Relaxed structures from a DFT study of interstitial C inside the layer in free-standing monolayer 2H-MoSe2

They can include metastable forms and reference structures, such as a clean host or a free molecule. Learned potentials proposed many of the starting structures, and made any amorphous part.

A slab (CMo36Se72, charge +2), relaxed in r2SCAN+rVV10:
109
Lattice="19.822 0 0 -9.911 17.1663 0 0 0 19" pbc="T T F"
Se 0.052 1.902 7.837
Se 3.347 1.898 7.843
Se 6.621 1.913 7.836
Se 9.884 1.92 7.837
Se 13.14 1.925 7.836
Se 16.396 1.98 7.8
Se -1.664 4.736 7.836
Se 1.658 4.753 7.841
Se 4.96 4.775 7.84
Se 8.247 4.787 7.839
Se 11.53 4.792 7.837
Se 14.821 4.796 7.838
Se -3.305 7.609 7.842
Se 0.002 7.601 7.845
Se 3.309 7.626 7.841
Se 6.606 7.645 7.839
Se 9.898 7.649 7.838
Se 13.2 7.643 7.839
Se -4.939 10.472 7.84
Se -1.639 10.467 7.841
Se 1.661 10.479 7.842
Se 4.962 10.5 7.84
Se 8.261 10.512 7.845
Se 11.567 10.495 7.838
Se -6.563 13.324 7.845
Se -3.274 13.329 7.837
Se 0.01 13.337 7.84
Se 3.307 13.358 7.848
Se 6.609 13.383 7.84
Se 9.941 13.366 7.844
Se -8.088 16.16 7.759
Se -4.88 16.195 7.836
Se -1.637 16.203 7.836
Se 1.614 16.212 7.833
Se 4.869 16.232 7.808
Se 8.285 16.252 7.88
Mo 6.645 0.002 9.5
Mo 9.899 0.008 9.5
Mo 13.151 0.015 9.5
Mo 16.338 0.063 9.5
C 18.294 0.501 9.5
Mo 1.687 2.842 9.5
Mo 18.094 2.837 9.5
Mo 4.976 2.864 9.5
Mo 8.249 2.878 9.5
Mo 11.519 2.886 9.5
Mo 14.783 2.89 9.5
Mo -0.01 5.682 9.5
Mo 3.305 5.718 9.5
Mo 6.603 5.739 9.5
Mo 9.892 5.745 9.5
Mo 13.181 5.742 9.5
Mo 16.505 5.698 9.5
Mo -1.649 8.558 9.5
Mo 1.656 8.567 9.5
Mo 4.958 8.592 9.5
Mo 8.253 8.602 9.5
Mo 11.552 8.597 9.5
Mo 14.867 8.569 9.5
Mo -6.59 11.423 9.5
Mo -3.287 11.425 9.5
Mo 0.011 11.429 9.5
Mo 3.312 11.444 9.5
Mo 6.605 11.474 9.5
Mo 9.926 11.464 9.5
Mo -8.203 14.316 9.5
Mo -4.912 14.289 9.5
Mo -1.635 14.294 9.5
Mo 1.647 14.31 9.5
Mo 8.278 14.304 9.5
Mo 4.956 14.351 9.5
Mo -9.6 17.045 9.5
Mo -6.526 17.14 9.5
Se 8.285 16.252 11.12
Se 0.052 1.902 11.163
Se 3.347 1.898 11.157
Se 6.621 1.913 11.164
Se 9.884 1.92 11.163
Se 13.14 1.926 11.164
Se 16.396 1.98 11.2
Se -1.664 4.736 11.164
Se 1.658 4.753 11.159
Se 4.96 4.775 11.16
Se 8.247 4.787 11.162
Se 11.53 4.792 11.163
Se 14.821 4.796 11.162
Se -3.305 7.609 11.158
Se 0.002 7.601 11.155
Se 3.309 7.626 11.16
Se 6.605 7.645 11.162
Se 9.898 7.649 11.162
Se 13.2 7.643 11.161
Se -4.939 10.472 11.161
Se -1.639 10.467 11.159
Se 1.661 10.479 11.158
Se 4.962 10.5 11.16
Se 8.261 10.512 11.155
Se 11.567 10.495 11.162
Se -6.563 13.324 11.155
Se -3.274 13.329 11.163
Se 0.01 13.337 11.161
Se 3.307 13.358 11.152
Se 6.609 13.383 11.16
Se 9.941 13.366 11.156
Se -8.088 16.16 11.241
Se -4.88 16.195 11.164
Se -1.637 16.203 11.165
Se 1.614 16.212 11.167
Se 4.869 16.232 11.192

A slab (CMo36Se72, charge +2, net moment 2 μB), relaxed in r2SCAN+rVV10:
109
Lattice="19.822 0 0 -9.911 17.1663 0 0 0 19" pbc="T T F"
Se 0.074 1.923 7.835
Se 3.346 1.898 7.841
Se 6.621 1.911 7.835
Se 9.898 1.912 7.835
Se 13.17 1.905 7.839
Se 16.43 1.942 7.828
Se -1.653 4.761 7.813
Se 1.663 4.771 7.841
Se 4.968 4.776 7.84
Se 8.258 4.777 7.838
Se 11.548 4.78 7.84
Se 14.85 4.781 7.84
Se -3.305 7.617 7.842
Se 0.006 7.614 7.843
Se 3.312 7.629 7.838
Se 6.61 7.643 7.838
Se 9.909 7.644 7.837
Se 13.208 7.634 7.838
Se -4.944 10.478 7.837
Se -1.647 10.471 7.838
Se 1.651 10.48 7.838
Se 4.962 10.498 7.837
Se 8.261 10.508 7.844
Se 11.563 10.497 7.837
Se -6.579 13.33 7.843
Se -3.29 13.334 7.835
Se 0 13.336 7.835
Se 3.291 13.338 7.844
Se 6.601 13.377 7.845
Se 9.928 13.374 7.846
Se -8.138 16.174 7.77
Se -4.904 16.2 7.837
Se -1.646 16.199 7.834
Se 1.614 16.204 7.837
Se 4.86 16.191 7.782
Se 8.267 16.247 7.866
Mo 6.636 0.001 9.499
Mo 9.892 0.003 9.499
C 18.21 0.684 9.502
Mo -1.664 2.898 9.501
Mo 1.706 2.866 9.5
Mo 4.978 2.864 9.499
Mo 8.259 2.867 9.499
Mo 11.538 2.868 9.499
Mo 14.803 2.878 9.5
Mo -3.294 5.705 9.5
Mo -0.012 5.701 9.5
Mo 3.314 5.724 9.499
Mo 6.615 5.736 9.499
Mo 9.902 5.738 9.499
Mo 13.202 5.731 9.499
Mo -1.649 8.566 9.499
Mo 1.659 8.575 9.499
Mo 4.96 8.593 9.499
Mo 8.26 8.594 9.499
Mo 11.56 8.595 9.499
Mo 14.864 8.576 9.499
Mo -6.596 11.426 9.499
Mo -3.292 11.431 9.499
Mo -0.001 11.432 9.499
Mo 3.304 11.43 9.499
Mo 6.605 11.466 9.499
Mo 9.92 11.463 9.499
Mo -8.215 14.321 9.5
Mo -4.929 14.292 9.499
Mo -1.645 14.29 9.499
Mo 1.638 14.297 9.499
Mo 4.93 14.328 9.5
Mo 8.265 14.322 9.5
Mo -9.677 17.074 9.501
Mo -6.555 17.142 9.5
Mo 6.41 17.113 9.5
Mo 3.261 17.152 9.5
Se 8.267 16.247 11.135
Se 0.075 1.923 11.166
Se 3.346 1.898 11.158
Se 6.621 1.91 11.163
Se 9.898 1.912 11.163
Se 13.169 1.905 11.16
Se 16.43 1.942 11.174
Se -1.654 4.762 11.188
Se 1.663 4.771 11.159
Se 4.969 4.776 11.159
Se 8.259 4.777 11.16
Se 11.547 4.78 11.159
Se 14.85 4.782 11.16
Se -3.305 7.617 11.157
Se 0.006 7.615 11.156
Se 3.312 7.63 11.16
Se 6.61 7.643 11.16
Se 9.909 7.644 11.161
Se 13.208 7.634 11.16
Se -4.944 10.478 11.16
Se -1.647 10.471 11.16
Se 1.651 10.48 11.16
Se 4.962 10.498 11.161
Se 8.261 10.507 11.154
Se 11.563 10.497 11.161
Se -6.579 13.33 11.156
Se -3.289 13.334 11.163
Se -0.001 13.336 11.162
Se 3.291 13.338 11.155
Se 6.601 13.377 11.155
Se 9.928 13.374 11.153
Se -8.137 16.173 11.23
Se -4.903 16.199 11.161
Se -1.646 16.199 11.163
Se 1.613 16.204 11.161
Se 4.859 16.19 11.218

A slab (CMo36Se72), relaxed in r2SCAN+rVV10:
109
Lattice="19.822 0 0 -9.911 17.1663 0 0 0 19" pbc="T T F"
Se 0.044 1.932 7.849
Se 3.319 1.901 7.846
Se 6.614 1.907 7.841
Se 9.906 1.907 7.842
Se 13.201 1.901 7.846
Se 16.475 1.932 7.85
Se -1.651 4.838 7.786
Se 1.654 4.784 7.846
Se 4.958 4.769 7.846
Se 8.26 4.77 7.843
Se 11.562 4.769 7.846
Se 14.866 4.785 7.846
Se -3.307 7.647 7.845
Se 0.005 7.647 7.845
Se 3.307 7.634 7.842
Se 6.609 7.629 7.843
Se 9.911 7.629 7.843
Se 13.213 7.634 7.842
Se -4.951 10.492 7.841
Se -1.651 10.496 7.84
Se 1.65 10.492 7.841
Se 4.954 10.486 7.842
Se 8.26 10.489 7.846
Se 11.567 10.486 7.841
Se -6.593 13.339 7.844
Se -3.297 13.349 7.84
Se -0.004 13.349 7.841
Se 3.292 13.34 7.845
Se 6.595 13.342 7.846
Se 9.925 13.342 7.846
Se -8.197 16.177 7.785
Se -4.937 16.207 7.844
Se -1.651 16.209 7.841
Se 1.636 16.207 7.845
Se 4.896 16.178 7.786
Se 8.26 16.162 7.849
Mo 6.618 0 9.501
Mo 9.902 0 9.501
C 18.172 0.954 9.5
Mo 1.687 2.881 9.5
Mo 4.967 2.858 9.5
Mo 8.26 2.863 9.501
Mo 11.553 2.858 9.501
Mo 14.833 2.881 9.5
Mo -1.651 3.024 9.5
Mo -3.289 5.74 9.5
Mo -0.013 5.74 9.5
Mo 3.307 5.732 9.501
Mo 6.61 5.723 9.501
Mo 9.91 5.723 9.501
Mo 13.213 5.733 9.501
Mo -4.96 8.592 9.501
Mo -1.651 8.597 9.501
Mo 1.658 8.592 9.501
Mo 4.958 8.582 9.501
Mo 8.26 8.581 9.501
Mo 11.562 8.582 9.501
Mo -6.601 11.435 9.501
Mo -3.3 11.445 9.501
Mo -0.001 11.445 9.501
Mo 3.3 11.436 9.501
Mo 6.601 11.437 9.501
Mo 9.92 11.437 9.501
Mo -8.235 14.308 9.5
Mo -4.942 14.298 9.5
Mo -1.651 14.303 9.501
Mo 1.641 14.299 9.501
Mo 4.934 14.308 9.501
Mo 8.26 14.266 9.5
Mo -9.768 17.084 9.5
Mo -6.597 17.145 9.5
Mo 3.296 17.145 9.501
Mo 6.468 17.085 9.5
Se 0.044 1.932 11.151
Se 3.319 1.9 11.154
Se 6.614 1.907 11.16
Se 9.906 1.907 11.16
Se 13.201 1.901 11.155
Se 16.475 1.933 11.151
Se -1.651 4.838 11.215
Se 1.654 4.784 11.155
Se 4.958 4.769 11.155
Se 8.26 4.77 11.159
Se 11.562 4.769 11.156
Se 14.866 4.785 11.155
Se -3.307 7.647 11.157
Se 0.005 7.647 11.157
Se 3.307 7.634 11.16
Se 6.61 7.629 11.159
Se 9.911 7.629 11.159
Se 13.213 7.634 11.16
Se -4.951 10.492 11.161
Se -1.651 10.496 11.161
Se 1.65 10.492 11.161
Se 4.954 10.486 11.16
Se 8.26 10.489 11.156
Se 11.567 10.486 11.16
Se -6.593 13.339 11.156
Se -3.298 13.349 11.161
Se -0.004 13.349 11.161
Se 3.292 13.34 11.157
Se 6.596 13.342 11.155
Se 9.925 13.342 11.154
Se -8.197 16.177 11.215
Se -4.937 16.207 11.156
Se -1.651 16.209 11.161
Se 1.636 16.207 11.157
Se 4.897 16.178 11.215
Se 8.26 16.162 11.151

A slab (CMo36Se72, charge +1, net moment 1 μB), relaxed in r2SCAN+rVV10:
109
Lattice="19.822 0 0 -9.911 17.1663 0 0 0 19" pbc="T T F"
Se 3.315 1.887 7.849
Se 6.611 1.906 7.84
Se 9.894 1.912 7.841
Se 13.17 1.918 7.841
Se 16.415 1.968 7.818
Se -1.674 4.803 7.807
Se 1.64 4.758 7.846
Se 4.949 4.764 7.845
Se 8.247 4.774 7.842
Se 11.54 4.782 7.842
Se 14.835 4.804 7.841
Se -3.309 7.64 7.842
Se 0.001 7.625 7.847
Se 3.304 7.624 7.843
Se 6.602 7.632 7.842
Se 9.899 7.636 7.842
Se 13.202 7.642 7.841
Se -4.941 10.481 7.84
Se -1.639 10.485 7.842
Se 1.66 10.487 7.843
Se 4.96 10.492 7.843
Se 8.26 10.497 7.845
Se 11.566 10.487 7.84
Se -6.566 13.317 7.842
Se -3.277 13.337 7.839
Se 0.013 13.345 7.842
Se 9.935 13.348 7.848
Se 3.31 13.354 7.847
Se 6.612 13.365 7.845
Se -8.131 16.137 7.761
Se -4.907 16.194 7.842
Se -1.636 16.206 7.84
Se 1.644 16.214 7.842
Se 4.922 16.217 7.809
Se 0.014 1.889 7.853
Se 8.284 16.203 7.851
Mo 9.91 0.004 9.501
Mo 13.202 0.004 9.501
Mo 16.419 0.009 9.5
C 18.369 0.859 9.501
Mo 1.659 2.846 9.5
Mo 4.959 2.851 9.501
Mo 8.249 2.867 9.501
Mo 11.533 2.873 9.501
Mo 14.799 2.901 9.501
Mo 18.11 2.954 9.501
Mo -0.022 5.709 9.501
Mo 3.294 5.716 9.501
Mo 6.598 5.725 9.501
Mo 9.894 5.732 9.501
Mo 13.189 5.743 9.501
Mo 16.507 5.736 9.501
Mo -1.651 8.581 9.501
Mo 1.657 8.579 9.501
Mo 4.955 8.583 9.501
Mo 8.252 8.588 9.501
Mo 11.553 8.588 9.501
Mo 14.862 8.584 9.501
Mo -6.591 11.422 9.501
Mo -3.289 11.435 9.501
Mo 0.011 11.439 9.501
Mo 3.311 11.443 9.501
Mo 9.922 11.444 9.501
Mo 6.608 11.454 9.501
Mo -8.205 14.29 9.5
Mo -4.921 14.285 9.501
Mo -1.635 14.298 9.501
Mo 1.656 14.307 9.501
Mo 4.958 14.331 9.501
Mo 8.277 14.303 9.5
Mo -9.659 17.019 9.5
Mo -6.57 17.126 9.5
Mo -3.277 17.164 9.501
Se 0.014 1.888 11.147
Se 8.285 16.203 11.15
Se 3.315 1.887 11.152
Se 6.61 1.906 11.162
Se 9.894 1.912 11.162
Se 13.171 1.918 11.161
Se 16.415 1.968 11.183
Se -1.674 4.802 11.195
Se 1.64 4.757 11.156
Se 4.949 4.764 11.157
Se 8.246 4.774 11.161
Se 11.54 4.782 11.161
Se 14.835 4.803 11.161
Se -3.309 7.639 11.161
Se 0.001 7.625 11.155
Se 3.304 7.624 11.159
Se 6.602 7.632 11.16
Se 9.899 7.637 11.161
Se 13.201 7.643 11.162
Se -4.942 10.482 11.163
Se -1.64 10.485 11.161
Se 1.66 10.487 11.16
Se 4.96 10.492 11.159
Se 8.26 10.497 11.157
Se 11.566 10.488 11.162
Se -6.567 13.318 11.159
Se -3.278 13.337 11.163
Se 0.013 13.346 11.161
Se 9.935 13.348 11.152
Se 3.311 13.354 11.155
Se 6.612 13.365 11.156
Se -8.131 16.137 11.239
Se -4.907 16.194 11.159
Se -1.636 16.206 11.162
Se 1.644 16.214 11.16
Se 4.922 16.217 11.192

A slab (CMo36Se72, charge +1, net moment 1 μB), relaxed in HSE06:
109
Lattice="19.6876 0 0 -9.8438 17.05 0 0 0 19" pbc="T T F"
Se 6.576 1.898 7.845
Se 9.826 1.901 7.846
Se 13.075 1.899 7.848
Se 16.313 1.938 7.835
Se -1.647 4.739 7.821
Se 1.648 4.736 7.85
Se 8.199 4.749 7.848
Se 11.467 4.75 7.849
Se 14.741 4.756 7.849
Se 3.288 7.58 7.848
Se 6.564 7.59 7.848
Se 9.837 7.593 7.848
Se 13.116 7.589 7.847
Se -4.911 10.407 7.847
Se -1.634 10.405 7.848
Se 1.643 10.41 7.848
Se 4.926 10.427 7.849
Se 11.486 10.426 7.847
Se -3.261 13.244 7.845
Se 0.001 13.248 7.846
Se -8.068 16.053 7.775
Se -4.867 16.088 7.846
Se -1.632 16.094 7.844
Se 1.606 16.097 7.845
Se 4.831 16.088 7.797
Se 0.057 1.9 7.852
Se 3.318 1.886 7.852
Se 4.928 4.742 7.85
Se -3.282 7.57 7.85
Se 0.002 7.564 7.853
Se 8.205 10.44 7.852
Se -6.528 13.239 7.851
Se 3.271 13.255 7.853
Se 6.559 13.288 7.853
Se 9.861 13.282 7.856
Se 8.216 16.148 7.883
Mo 6.591 0 9.5
Mo 9.83 0.003 9.5
C 18.124 0.691 9.5
Mo 1.682 2.843 9.5
Mo 4.942 2.842 9.5
Mo -1.67 2.889 9.5
Mo 8.199 2.853 9.5
Mo 11.455 2.852 9.5
Mo 14.699 2.866 9.5
Mo -0.012 5.663 9.5
Mo 3.286 5.688 9.5
Mo 6.563 5.696 9.5
Mo 9.833 5.699 9.5
Mo 13.107 5.7 9.5
Mo 16.408 5.673 9.5
Mo -1.639 8.513 9.5
Mo 1.645 8.517 9.5
Mo 4.926 8.534 9.5
Mo 8.201 8.542 9.5
Mo 11.478 8.537 9.5
Mo 14.765 8.519 9.5
Mo -6.549 11.352 9.5
Mo -3.27 11.353 9.5
Mo 0.004 11.355 9.5
Mo 3.281 11.361 9.5
Mo 6.56 11.39 9.5
Mo 9.854 11.385 9.5
Mo -8.154 14.216 9.5
Mo -4.889 14.194 9.5
Mo -1.632 14.198 9.5
Mo 1.628 14.204 9.5
Mo 4.902 14.232 9.5
Mo 8.209 14.228 9.5
Mo -9.593 16.942 9.5
Mo -6.506 17.024 9.5
Mo 3.237 17.043 9.5
Mo 6.378 17.019 9.5
Se 0.057 1.9 11.147
Se 3.317 1.886 11.148
Se 1.648 4.736 11.15
Se 4.928 4.742 11.15
Se -3.282 7.57 11.15
Se 0.003 7.564 11.147
Se 8.205 10.44 11.148
Se -6.528 13.239 11.149
Se 3.271 13.255 11.147
Se 6.559 13.288 11.147
Se 9.861 13.282 11.144
Se 8.216 16.147 11.117
Se 6.576 1.898 11.154
Se 9.826 1.901 11.154
Se 13.075 1.899 11.152
Se 16.313 1.938 11.165
Se -1.647 4.739 11.179
Se 8.199 4.749 11.152
Se 11.467 4.75 11.151
Se 14.741 4.756 11.151
Se 3.288 7.58 11.152
Se 6.564 7.59 11.152
Se 9.837 7.593 11.152
Se 13.116 7.589 11.153
Se -4.911 10.407 11.153
Se -1.634 10.405 11.153
Se 1.643 10.41 11.152
Se 4.926 10.427 11.151
Se 11.486 10.426 11.153
Se -3.261 13.244 11.155
Se 0.001 13.248 11.154
Se -8.068 16.054 11.225
Se -4.867 16.088 11.154
Se -1.632 16.094 11.156
Se 1.606 16.097 11.155
Se 4.831 16.088 11.203

A slab (CMo36Se72), relaxed in HSE06:
109
Lattice="19.6876 0 0 -9.8438 17.05 0 0 0 19" pbc="T T F"
Se 6.57 1.894 7.848
Se 9.839 1.894 7.848
Se 8.204 4.738 7.849
Se -1.64 4.81 7.792
Se 3.285 7.584 7.848
Se 6.565 7.578 7.849
Se 9.843 7.578 7.849
Se 13.123 7.583 7.848
Se -4.918 10.422 7.847
Se -1.64 10.426 7.846
Se 1.638 10.422 7.847
Se 4.919 10.415 7.848
Se 11.489 10.415 7.848
Se -3.275 13.258 7.846
Se -0.005 13.258 7.846
Se -8.137 16.066 7.791
Se -1.64 16.099 7.847
Se 4.858 16.066 7.792
Se 0.041 1.918 7.864
Se 3.298 1.888 7.853
Se 13.112 1.888 7.853
Se 16.369 1.917 7.865
Se 4.924 4.737 7.852
Se 11.484 4.737 7.852
Se 1.643 4.753 7.853
Se 14.765 4.753 7.853
Se -3.285 7.597 7.851
Se 0.005 7.597 7.852
Se 8.204 10.419 7.853
Se -6.547 13.248 7.851
Se 3.268 13.249 7.852
Se 6.55 13.252 7.853
Se 9.859 13.251 7.853
Se -4.902 16.097 7.851
Se 1.623 16.097 7.851
Se 8.205 16.058 7.864
Mo 6.574 0 9.5
Mo 9.834 0 9.5
C 18.049 0.947 9.5
Mo 4.934 2.838 9.5
Mo 8.204 2.844 9.5
Mo 11.475 2.838 9.5
Mo 1.678 2.863 9.5
Mo 14.732 2.862 9.5
Mo -1.638 3.009 9.501
Mo -3.267 5.704 9.5
Mo -0.013 5.704 9.5
Mo 3.284 5.695 9.5
Mo 6.566 5.685 9.5
Mo 9.843 5.685 9.5
Mo 13.124 5.695 9.5
Mo -4.927 8.534 9.5
Mo -1.64 8.54 9.5
Mo 1.647 8.534 9.5
Mo 4.924 8.525 9.5
Mo 8.204 8.523 9.5
Mo 11.484 8.524 9.5
Mo -6.556 11.358 9.5
Mo -3.278 11.368 9.5
Mo -0.002 11.368 9.5
Mo 3.277 11.358 9.5
Mo 6.555 11.36 9.5
Mo 9.853 11.36 9.5
Mo -8.177 14.21 9.5
Mo -4.908 14.201 9.5
Mo -1.64 14.206 9.5
Mo 1.628 14.202 9.5
Mo 4.898 14.211 9.5
Mo 8.205 14.168 9.5
Mo -9.697 16.967 9.5
Mo -6.55 17.028 9.5
Mo 3.271 17.028 9.5
Mo 6.419 16.966 9.5
Se 0.042 1.918 11.137
Se 3.298 1.888 11.147
Se 13.111 1.888 11.147
Se 16.369 1.917 11.135
Se 4.925 4.737 11.147
Se 11.484 4.737 11.147
Se 1.644 4.753 11.147
Se 14.765 4.753 11.147
Se -3.285 7.597 11.149
Se 0.005 7.597 11.148
Se 8.204 10.418 11.148
Se -6.547 13.248 11.149
Se 3.267 13.249 11.149
Se 6.55 13.252 11.147
Se 9.859 13.251 11.147
Se -4.902 16.097 11.148
Se 1.623 16.097 11.149
Se 8.204 16.058 11.136
Se 6.57 1.894 11.152
Se 9.839 1.894 11.152
Se 8.204 4.738 11.15
Se -1.64 4.811 11.209
Se 3.285 7.583 11.152
Se 6.565 7.577 11.151
Se 9.844 7.577 11.151
Se 13.123 7.584 11.152
Se -4.918 10.422 11.153
Se -1.64 10.426 11.153
Se 1.638 10.422 11.153
Se 4.919 10.415 11.152
Se 11.489 10.415 11.152
Se -3.275 13.258 11.153
Se -0.005 13.258 11.153
Se -8.137 16.066 11.208
Se -1.64 16.099 11.153
Se 4.858 16.067 11.208

A slab (CMo36Se72, charge -1, net moment 1 μB), relaxed in r2SCAN+rVV10:
109
Lattice="19.822 0 0 -9.911 17.1663 0 0 0 19" pbc="T T F"
Se 3.321 1.899 7.845
Se 6.614 1.906 7.844
Se 9.907 1.905 7.842
Se 13.201 1.898 7.849
Se 16.473 1.934 7.843
Se -1.651 4.835 7.781
Se 1.652 4.782 7.85
Se 4.958 4.766 7.847
Se 8.26 4.768 7.846
Se 11.563 4.767 7.847
Se 14.867 4.783 7.85
Se -3.307 7.646 7.846
Se 0.005 7.644 7.845
Se 3.307 7.632 7.844
Se 6.609 7.628 7.845
Se 9.911 7.627 7.846
Se 13.214 7.633 7.841
Se -4.951 10.49 7.843
Se -1.651 10.495 7.844
Se 1.65 10.49 7.843
Se 4.954 10.485 7.844
Se 8.262 10.488 7.847
Se 11.566 10.485 7.845
Se -6.594 13.339 7.848
Se -3.3 13.348 7.842
Se -0.004 13.347 7.843
Se 3.292 13.339 7.845
Se 6.595 13.343 7.849
Se 9.927 13.34 7.846
Se -8.202 16.179 7.788
Se -4.939 16.206 7.847
Se -1.65 16.208 7.842
Se 1.635 16.206 7.846
Se 4.899 16.178 7.783
Se 0.043 1.936 7.851
Se 8.255 16.161 7.853
Mo 9.901 0.001 9.5
C 18.167 0.957 9.5
Mo 1.693 2.877 9.5
Mo 4.965 2.856 9.501
Mo 8.263 2.859 9.501
Mo 11.55 2.857 9.5
Mo 14.836 2.877 9.499
Mo -1.659 3.025 9.5
Mo -3.279 5.736 9.5
Mo -0.022 5.738 9.5
Mo 3.311 5.729 9.501
Mo 6.608 5.722 9.501
Mo 9.913 5.72 9.501
Mo 13.21 5.734 9.5
Mo -1.648 8.593 9.501
Mo 1.655 8.588 9.5
Mo 4.958 8.58 9.5
Mo 8.259 8.581 9.501
Mo 11.566 8.58 9.501
Mo 14.86 8.589 9.501
Mo -6.599 11.434 9.501
Mo -3.304 11.446 9.501
Mo 0.001 11.443 9.501
Mo 3.299 11.438 9.5
Mo 6.605 11.434 9.5
Mo 9.918 11.438 9.501
Mo -8.24 14.308 9.501
Mo -4.944 14.297 9.501
Mo -1.654 14.302 9.501
Mo 1.644 14.296 9.5
Mo 4.93 14.313 9.5
Mo 8.266 14.259 9.5
Mo -9.772 17.088 9.5
Mo -6.602 17.147 9.501
Mo 3.303 17.14 9.5
Mo 6.462 17.093 9.5
Mo -3.291 17.164 9.501
Se 0.042 1.936 11.149
Se 14.868 4.783 11.15
Se 8.255 16.161 11.148
Se 3.32 1.899 11.156
Se 6.614 1.906 11.158
Se 9.907 1.905 11.159
Se 13.202 1.898 11.151
Se 16.473 1.934 11.157
Se -1.651 4.834 11.219
Se 1.652 4.782 11.151
Se 4.958 4.766 11.154
Se 8.26 4.768 11.155
Se 11.563 4.767 11.154
Se -3.306 7.645 11.155
Se 0.005 7.644 11.156
Se 3.307 7.632 11.157
Se 6.609 7.628 11.156
Se 9.911 7.627 11.155
Se 13.214 7.633 11.16
Se -4.951 10.49 11.159
Se -1.651 10.495 11.158
Se 1.65 10.49 11.158
Se 4.954 10.485 11.156
Se 8.261 10.488 11.155
Se 11.566 10.485 11.157
Se -6.594 13.34 11.155
Se -3.299 13.348 11.16
Se -0.004 13.348 11.158
Se 3.293 13.34 11.155
Se 6.594 13.343 11.151
Se 9.926 13.34 11.156
Se -8.203 16.18 11.214
Se -4.939 16.206 11.154
Se -1.65 16.208 11.159
Se 1.636 16.206 11.154
Se 4.899 16.178 11.217

A slab (CMo36Se72, charge -1, net moment 1 μB), relaxed in r2SCAN+rVV10:
109
Lattice="19.822 0 0 -9.911 17.1663 0 0 0 19" pbc="T T F"
Se 3.319 1.9 7.846
Se 6.613 1.908 7.843
Se 9.908 1.907 7.842
Se 16.471 1.929 7.848
Se -1.651 4.832 7.787
Se 1.654 4.785 7.845
Se 4.958 4.77 7.844
Se 8.261 4.769 7.844
Se 11.564 4.77 7.845
Se 14.866 4.785 7.846
Se -3.307 7.645 7.846
Se 0.004 7.644 7.846
Se 3.307 7.634 7.843
Se 6.609 7.63 7.844
Se 9.91 7.629 7.844
Se 13.213 7.634 7.842
Se -4.952 10.492 7.84
Se -1.651 10.494 7.841
Se 1.651 10.493 7.842
Se 4.953 10.487 7.841
Se 8.261 10.49 7.845
Se 11.567 10.486 7.84
Se -6.593 13.339 7.844
Se -3.298 13.349 7.841
Se -0.004 13.348 7.843
Se 3.292 13.34 7.845
Se 6.594 13.345 7.85
Se 9.925 13.343 7.846
Se -8.201 16.18 7.783
Se -4.939 16.207 7.844
Se -1.649 16.209 7.841
Se 1.637 16.207 7.845
Se 4.898 16.18 7.78
Se 8.256 16.16 7.844
Se 0.045 1.93 7.853
Se 13.203 1.898 7.85
Mo 9.905 -0.001 9.499
C 18.168 0.948 9.5
Mo 1.691 2.886 9.499
Mo 4.964 2.862 9.498
Mo 8.262 2.862 9.499
Mo 11.552 2.863 9.5
Mo 14.835 2.885 9.5
Mo -1.658 3.019 9.5
Mo -3.288 5.734 9.5
Mo -0.013 5.736 9.5
Mo 3.307 5.729 9.499
Mo 6.61 5.722 9.499
Mo 9.912 5.721 9.499
Mo 13.214 5.732 9.5
Mo -4.962 8.593 9.499
Mo -1.65 8.595 9.499
Mo 1.655 8.593 9.499
Mo 4.958 8.585 9.499
Mo 8.26 8.584 9.499
Mo 11.564 8.584 9.499
Mo -3.3 11.444 9.499
Mo -0.001 11.441 9.499
Mo 3.302 11.436 9.5
Mo 6.601 11.432 9.499
Mo 9.921 11.436 9.498
Mo 13.219 11.432 9.498
Mo -8.237 14.314 9.498
Mo -4.943 14.3 9.498
Mo -1.653 14.305 9.499
Mo 1.643 14.3 9.5
Mo 4.93 14.32 9.5
Mo 8.263 14.268 9.499
Mo -9.775 17.075 9.499
Mo -6.601 17.143 9.498
Mo 3.302 17.136 9.5
Mo 6.466 17.08 9.5
Mo -3.294 17.163 9.498
Se 0.045 1.93 11.146
Se 13.202 1.898 11.15
Se 6.594 13.344 11.149
Se 3.319 1.9 11.151
Se 6.613 1.907 11.154
Se 9.907 1.907 11.156
Se 16.471 1.929 11.152
Se -1.651 4.833 11.213
Se 1.655 4.785 11.153
Se 4.958 4.77 11.153
Se 8.261 4.769 11.154
Se 11.564 4.771 11.153
Se 14.866 4.785 11.154
Se -3.307 7.646 11.153
Se 0.004 7.644 11.153
Se 3.307 7.633 11.155
Se 6.61 7.63 11.154
Se 9.91 7.629 11.153
Se 13.213 7.634 11.157
Se -4.952 10.492 11.157
Se -1.651 10.495 11.157
Se 1.651 10.493 11.157
Se 4.954 10.486 11.157
Se 8.262 10.49 11.152
Se 11.567 10.486 11.157
Se -6.593 13.339 11.152
Se -3.299 13.349 11.156
Se -0.005 13.348 11.156
Se 3.292 13.34 11.154
Se 9.926 13.342 11.15
Se -8.2 16.179 11.214
Se -4.939 16.207 11.152
Se -1.65 16.209 11.156
Se 1.637 16.207 11.155
Se 4.899 16.179 11.22
Se 8.257 16.159 11.154
